Relaxed structures from a DFT study of P on Si's site next to a vacancy of Si in Si3N4 (P63/m)

They can include metastable forms, forms that only their symmetry keeps from distorting, and reference structures, such as a clean host or a free molecule. Many lattices were held, and may come from another functional. Learned potentials proposed many of the starting structures, and made any amorphous part.

A supercell with the defect (48 N, 1 P and 34 Si atoms, charge -3), relaxed in r2SCAN:
83
Lattice="3.8027 -6.5865 -5.8122 3.8027 6.5865 -5.8122 7.6055 0 5.8122" pbc="T T T"
N 6.161 -2.195 -9.394
N 9.969 -0.199 -9.435
N 6.598 2.23 -9.425
P 5.254 -2.609 -7.994
Si 10.028 -1.156 -7.989
N 5.258 0.298 -7.989
Si 7.374 2.684 -7.982
N 6.16 -2.191 -6.594
Si 5.209 1.148 -6.605
Si 7.836 -2.718 -6.538
N 9.969 -0.212 -6.54
Si 9.817 1.521 -6.539
N 6.583 2.236 -6.508
N 5.18 -4.593 -5.072
Si 3.539 -3.916 -5.128
N 3.781 -2.168 -5.068
N 11.374 -2.218 -5.106
N 8.569 -2.127 -5.102
Si 5.37 -1.543 -5.147
Si 10.018 -1.163 -5.081
N 5.287 0.187 -5.121
N 8.982 1.971 -5.082
Si 7.405 2.684 -5.084
N 7.582 4.402 -5.075
N 4.785 4.461 -5.073
Si 6.21 5.462 -5.084
Si 12.943 -1.533 -5.015
N 12.792 0.167 -5.034
N 6.217 -1.994 -3.665
Si 5.251 1.113 -3.659
N 3.886 2.155 -3.68
N 11.415 2.21 -3.667
Si 5.995 -5.046 -3.622
N 7.579 -4.403 -3.614
Si 7.827 -2.697 -3.623
N 9.976 -0.213 -3.638
Si 12.829 1.144 -3.577
Si 9.849 1.51 -3.64
N 6.623 2.168 -3.635
Si 4.034 3.867 -3.633
N 10.011 4.61 -3.617
N 5.157 -4.612 -2.163
N 3.791 -2.17 -2.161
N 8.607 -2.133 -2.182
N 11.433 -2.139 -2.186
Si 5.403 -1.539 -2.196
Si 10.094 -1.19 -2.18
Si 2.404 -1.139 -2.176
N 5.253 0.187 -2.192
N 9.016 1.979 -2.191
N 1.624 2.265 -2.18
Si 7.429 2.663 -2.184
N 4.821 4.398 -2.182
N 7.599 4.384 -2.185
Si 9.184 5.094 -2.155
N 6.64 2.138 -0.77
Si 9.045 -5.414 -0.69
N 7.589 -4.412 -0.725
Si 7.848 -2.708 -0.734
N 6.226 -2.005 -0.73
N 2.344 -0.166 -0.739
N 9.988 -0.202 -0.726
Si 5.247 1.125 -0.711
Si 9.835 1.521 -0.728
Si 2.24 1.575 -0.696
N 3.877 2.162 -0.685
N 11.412 2.214 -0.693
Si 11.585 3.919 -0.715
N 10.004 4.62 -0.688
N 10.303 -4.396 -0.608
N 8.588 -2.125 0.739
Si 5.387 -1.532 0.724
Si 10.009 -1.138 0.726
N 5.158 0.159 0.713
N 9.001 1.981 0.714
Si 7.362 2.631 0.77
N 6.5 2.16 2.047
Si 7.8 -2.676 2.179
N 9.962 -0.168 2.202
Si 5.222 1.179 2.185
Si 9.853 1.567 2.156
N 8.598 -2.152 3.645
N 5.172 0.201 3.647

A supercell with the defect (48 N, 1 P and 34 Si atoms, charge -3), relaxed in HSE06:
83
Lattice="3.8027 -6.5865 -5.8122 3.8027 6.5865 -5.8122 7.6055 0 5.8122" pbc="T T T"
N 6.162 -2.199 -9.394
N 9.968 -0.198 -9.436
N 6.597 2.23 -9.424
P 5.26 -2.61 -7.993
Si 10.029 -1.156 -7.99
N 5.256 0.303 -7.989
N 8.958 1.975 -7.974
Si 7.371 2.685 -7.981
N 6.162 -2.196 -6.593
Si 5.206 1.15 -6.604
Si 7.839 -2.721 -6.537
N 9.968 -0.212 -6.541
Si 9.815 1.522 -6.538
N 6.582 2.236 -6.508
N 5.176 -4.594 -5.072
Si 3.534 -3.913 -5.126
N 3.781 -2.167 -5.066
N 11.374 -2.218 -5.109
N 8.57 -2.129 -5.102
Si 5.371 -1.546 -5.146
Si 10.019 -1.163 -5.082
N 5.286 0.185 -5.121
N 8.98 1.971 -5.081
Si 7.404 2.685 -5.085
N 7.583 4.402 -5.076
N 4.788 4.459 -5.073
Si 6.212 5.463 -5.085
Si 12.944 -1.536 -5.015
N 12.791 0.165 -5.033
N 6.22 -1.995 -3.666
Si 5.252 1.111 -3.66
N 3.889 2.154 -3.682
N 11.414 2.212 -3.669
Si 5.991 -5.046 -3.621
N 7.575 -4.405 -3.614
Si 7.83 -2.7 -3.623
N 9.977 -0.213 -3.639
Si 12.826 1.146 -3.579
Si 9.849 1.511 -3.64
N 6.622 2.168 -3.636
Si 4.037 3.865 -3.633
N 10.012 4.61 -3.617
N 3.792 -2.17 -2.16
N 8.61 -2.135 -2.182
N 11.441 -2.134 -2.185
Si 5.405 -1.542 -2.196
Si 10.098 -1.19 -2.18
Si 2.407 -1.138 -2.176
N 5.253 0.186 -2.191
N 9.015 1.978 -2.191
N 1.631 2.268 -2.179
Si 7.429 2.664 -2.186
N 4.822 4.397 -2.181
N 7.6 4.384 -2.187
Si 9.184 5.094 -2.156
N 6.639 2.139 -0.772
Si 9.039 -5.416 -0.687
N 7.586 -4.414 -0.725
Si 7.852 -2.711 -0.734
N 6.229 -2.007 -0.732
N 2.347 -0.164 -0.739
N 9.988 -0.202 -0.727
Si 5.248 1.123 -0.711
Si 9.834 1.521 -0.727
Si 2.243 1.578 -0.693
N 3.88 2.16 -0.683
N 11.41 2.216 -0.69
Si 11.586 3.92 -0.715
N 10.005 4.621 -0.689
N 10.29 -4.39 -0.6
N 8.589 -2.125 0.739
Si 5.388 -1.535 0.723
Si 10.01 -1.137 0.726
N 5.159 0.157 0.713
N 8.998 1.979 0.715
Si 7.358 2.632 0.767
N 6.488 2.166 2.039
Si 7.802 -2.675 2.179
N 9.964 -0.166 2.202
Si 5.217 1.177 2.184
Si 9.856 1.57 2.156
N 8.6 -2.152 3.645
N 5.173 0.201 3.648

A supercell with the defect (48 N, 1 P and 34 Si atoms, charge -3), relaxed in PBEsol:
83
Lattice="3.8027 -6.5865 -5.8122 3.8027 6.5865 -5.8122 7.6055 0 5.8122" pbc="T T T"
N 6.17 -2.197 -9.394
N 9.969 -0.185 -9.435
N 6.58 2.229 -9.43
P 5.26 -2.602 -7.994
Si 10.038 -1.143 -7.989
N 5.254 0.256 -7.993
Si 7.355 2.686 -7.983
N 6.169 -2.194 -6.595
Si 5.197 1.127 -6.609
Si 7.85 -2.719 -6.539
N 9.97 -0.198 -6.541
Si 9.81 1.536 -6.54
N 6.563 2.232 -6.51
N 5.163 -4.586 -5.074
Si 3.52 -3.908 -5.135
N 3.782 -2.167 -5.062
N 11.376 -2.215 -5.111
N 8.578 -2.118 -5.103
Si 5.379 -1.558 -5.143
Si 10.027 -1.149 -5.082
N 5.286 0.174 -5.121
N 8.972 1.982 -5.082
Si 7.388 2.686 -5.085
N 7.582 4.402 -5.075
N 4.798 4.464 -5.073
Si 6.22 5.475 -5.085
Si 12.953 -1.545 -5.018
N 12.797 0.16 -5.041
N 10.284 -4.4 -3.742
N 6.228 -2.009 -3.665
Si 5.243 1.1 -3.658
N 3.885 2.153 -3.683
N 11.419 2.206 -3.668
Si 5.984 -5.032 -3.622
N 7.577 -4.406 -3.614
Si 7.848 -2.703 -3.624
N 2.361 -0.156 -3.609
N 9.979 -0.2 -3.637
Si 12.821 1.128 -3.578
Si 9.843 1.525 -3.641
N 6.608 2.166 -3.633
Si 4.048 3.865 -3.633
N 10.021 4.595 -3.614
N 5.144 -4.602 -2.163
N 3.793 -2.172 -2.158
N 8.612 -2.118 -2.182
N 11.424 -2.149 -2.186
Si 5.414 -1.558 -2.193
Si 10.1 -1.175 -2.18
Si 2.417 -1.129 -2.175
N 5.251 0.173 -2.188
N 9.008 1.99 -2.192
N 1.61 2.27 -2.18
Si 7.415 2.666 -2.184
N 4.833 4.401 -2.182
N 7.6 4.385 -2.186
Si 9.191 5.079 -2.154
N 6.628 2.138 -0.764
Si 9.041 -5.42 -0.694
N 7.59 -4.415 -0.727
Si 7.872 -2.714 -0.733
N 6.239 -2.021 -0.728
N 2.347 -0.154 -0.738
N 9.992 -0.19 -0.725
Si 5.241 1.114 -0.708
Si 9.827 1.535 -0.727
Si 2.234 1.588 -0.695
N 3.876 2.16 -0.682
N 11.414 2.208 -0.694
Si 11.603 3.914 -0.714
N 10.014 4.607 -0.687
N 10.285 -4.366 -0.634
N 8.599 -2.117 0.741
Si 5.396 -1.55 0.725
Si 10.019 -1.125 0.729
N 5.159 0.147 0.719
N 8.987 1.989 0.715
Si 7.345 2.638 0.777
Si 7.819 -2.68 2.181
Si 5.215 1.17 2.187
Si 9.847 1.58 2.156
N 8.613 -2.15 3.646
N 5.17 0.19 3.648

A supercell with the defect (48 N, 1 P and 34 Si atoms, charge -3), relaxed in RPBE:
83
Lattice="3.8027 -6.5865 -5.8122 3.8027 6.5865 -5.8122 7.6055 0 5.8122" pbc="T T T"
N 6.168 -2.188 -9.395
N 9.964 -0.186 -9.436
N 6.585 2.225 -9.431
P 5.251 -2.6 -7.994
Si 10.034 -1.143 -7.989
N 5.269 0.248 -7.992
Si 7.359 2.685 -7.985
N 6.167 -2.184 -6.594
Si 5.204 1.126 -6.613
Si 7.844 -2.715 -6.539
N 9.965 -0.198 -6.54
Si 9.813 1.535 -6.539
N 6.569 2.23 -6.511
N 5.166 -4.587 -5.072
Si 3.523 -3.914 -5.138
N 3.779 -2.168 -5.063
N 11.373 -2.216 -5.109
N 8.573 -2.115 -5.103
Si 5.376 -1.555 -5.142
Si 10.024 -1.149 -5.082
N 5.291 0.176 -5.121
N 8.973 1.981 -5.083
Si 7.39 2.686 -5.085
N 7.58 4.404 -5.076
N 4.791 4.469 -5.073
Si 6.214 5.475 -5.085
Si 12.951 -1.543 -5.02
N 12.802 0.161 -5.04
N 6.225 -2.005 -3.664
Si 5.244 1.102 -3.659
N 3.883 2.154 -3.681
N 11.42 2.204 -3.664
Si 5.989 -5.033 -3.623
N 7.584 -4.405 -3.614
Si 7.843 -2.699 -3.624
N 9.973 -0.2 -3.637
Si 12.825 1.125 -3.574
Si 9.843 1.524 -3.64
N 6.612 2.164 -3.634
Si 4.043 3.868 -3.633
N 10.02 4.599 -3.615
N 5.148 -4.604 -2.164
N 3.791 -2.171 -2.159
N 11.413 -2.153 -2.186
N 8.607 -2.115 -2.182
Si 5.411 -1.553 -2.193
Si 10.093 -1.173 -2.18
Si 2.411 -1.129 -2.176
N 5.253 0.176 -2.189
N 9.006 1.987 -2.191
N 1.595 2.263 -2.18
Si 7.415 2.665 -2.182
N 4.827 4.407 -2.182
N 7.598 4.386 -2.186
Si 9.191 5.083 -2.154
N 6.63 2.135 -0.762
Si 9.052 -5.419 -0.693
N 7.596 -4.415 -0.725
Si 7.865 -2.711 -0.734
N 6.236 -2.016 -0.728
N 2.339 -0.154 -0.739
N 9.986 -0.19 -0.725
Si 5.24 1.116 -0.709
Si 9.828 1.534 -0.727
Si 2.23 1.587 -0.697
N 3.874 2.162 -0.685
N 11.417 2.207 -0.697
Si 11.6 3.915 -0.715
N 10.013 4.61 -0.688
N 10.311 -4.383 -0.648
N 8.594 -2.117 0.74
Si 5.394 -1.545 0.726
Si 10.015 -1.126 0.728
N 5.162 0.152 0.72
N 8.988 1.988 0.714
Si 7.347 2.633 0.78
N 6.508 2.172 2.086
Si 7.815 -2.68 2.181
N 9.958 -0.157 2.203
Si 5.227 1.173 2.189
Si 9.843 1.579 2.158
N 8.607 -2.148 3.645
N 5.175 0.192 3.648
